Relaxed structures: In0.1875Al0.125Ga0.6875As0.75P0.25/Al0.8125Ga0.1875As0.8125P0.1875 on GaAs(001)

Each layer is strained to the substrate's lattice, and an alloy is one quasirandom cell.

Bulk Al0.8125Ga0.1875As0.8125P0.1875, strained in its (001) plane (13 Al, 13 As, 3 Ga and 3 P atoms), relaxed in r2SCAN+rVV10:
32
Lattice="7.9917 0 0 0 7.9917 0 0 0 11.1922" pbc="T T T"
Al 3.986 0 0.689
Al 0.045 4.003 0.744
Al 3.952 3.996 0.735
Al 0.01 7.986 0.699
P 2.005 4.005 2.111
As 5.987 4.002 2.105
As 2.004 7.983 2.114
As 5.987 7.985 2.109
Al 2.001 2.04 3.465
Al 5.991 2.007 3.513
Al 2.04 5.951 3.498
Ga 5.951 5.984 3.545
As 0.016 2.014 4.9
As 3.98 2.012 4.904
As 0.017 5.979 4.896
P 3.978 5.978 4.897
Al 3.988 7.944 6.248
Al 0.042 4.001 6.332
Al 3.953 4.042 6.295
Al 0.006 7.987 6.286
P 2.007 4.003 7.68
As 5.985 3.999 7.677
As 2.007 7.986 7.681
As 5.984 7.987 7.681
Al 2.005 2.042 9.049
Al 5.988 2.007 9.096
Ga 1.998 5.952 9.055
Ga 5.994 5.984 9.1
As 0.015 2.014 10.493
As 3.981 2.014 10.493
As 0.016 5.979 10.494
As 3.981 5.979 10.494

A superlattice of the two layers (23 Al, 36 As, 21 Ga, 4 In and 12 P atoms), relaxed in r2SCAN:
96
Lattice="7.9917 0 0 0 7.9917 0 0 0 33.9142" pbc="T T T"
Ga 3.954 4.051 0.716
Ga 3.94 7.928 0.741
Ga 0.038 4.003 0.77
In 0.042 7.988 0.751
P 2.019 4.018 2.106
As 5.97 4.017 2.137
P 2.091 7.958 2.213
As 5.896 7.963 2.215
Ga 2.045 2.02 3.432
Ga 5.946 2.012 3.55
Ga 2 5.957 3.53
Al 6.012 5.971 3.621
As 0.042 2.077 4.832
P 0.032 5.909 4.892
As 3.948 1.998 4.968
As 3.978 5.993 5.007
Al 0.037 4.014 6.317
Ga 3.923 0.015 6.432
Ga 3.966 3.981 6.382
In 0.07 7.975 6.377
As 6.002 3.911 7.712
As 5.91 0.09 7.836
As 2.001 3.999 7.815
P 2.084 7.986 7.926
Ga 2.032 1.985 9.242
Ga 5.96 2.041 9.285
Ga 2.047 6.005 9.254
In 5.961 5.956 9.304
As 0.019 2.081 10.627
As 0.121 5.91 10.721
As 3.973 2.011 10.761
As 3.888 5.99 10.85
In 0.046 0.028 12.199
Ga 3.936 0.018 12.235
Ga 0.083 3.97 12.175
Ga 3.925 3.984 12.234
P 1.986 3.975 13.615
As 6.018 4.005 13.556
P 2.076 0.016 13.69
As 5.91 7.991 13.679
Ga 2.009 2.01 14.98
Ga 5.99 2.039 15.018
Ga 1.98 5.978 14.966
Al 6.032 5.963 15.041
As 0.016 2.007 16.416
As 3.986 2.03 16.427
P 0.029 5.983 16.369
As 3.984 5.961 16.398
Al 0.056 4.058 17.79
Al 0.01 7.93 17.754
Al 3.992 7.981 17.779
Al 3.943 4.006 17.853
P 1.987 4.017 19.203
As 6.006 4.014 19.18
As 1.997 7.974 19.188
As 5.999 7.972 19.189
Al 1.987 2.038 20.541
Al 6.004 2.008 20.584
Al 2.037 5.956 20.595
Ga 5.953 5.981 20.64
As 0.014 2.013 21.992
As 3.981 2.013 21.972
As 0.016 5.981 21.997
P 3.978 5.978 21.993
Al 3.987 7.95 23.339
Al 0.041 4 23.43
Al 3.952 4.035 23.387
Al 0.004 7.989 23.383
As 5.982 -0.001 24.778
P 2.005 4 24.781
As 5.982 3.997 24.779
As 2.004 7.989 24.778
Al 1.999 2.039 26.155
Al 5.987 2.005 26.201
Ga 1.995 5.953 26.16
Ga 5.993 5.988 26.202
As 0.011 2.013 27.609
As 3.978 2.004 27.595
As 0.011 5.98 27.612
As 3.979 5.988 27.599
Al 3.981 0.001 29.004
Al 3.952 3.995 29.014
Al 0.007 7.987 29.017
Al 0.036 4.001 29.061
P 2.023 4.002 30.4
As 5.96 3.997 30.412
As 2.002 7.984 30.439
As 5.982 7.987 30.432
Al 5.964 2.011 31.84
Al 2.018 2.057 31.779
Al 2.054 5.934 31.805
Ga 5.925 5.976 31.861
As 0.016 2.102 33.166
As 0.013 5.892 33.157
P 3.968 5.99 33.238
As 3.968 1.993 33.266
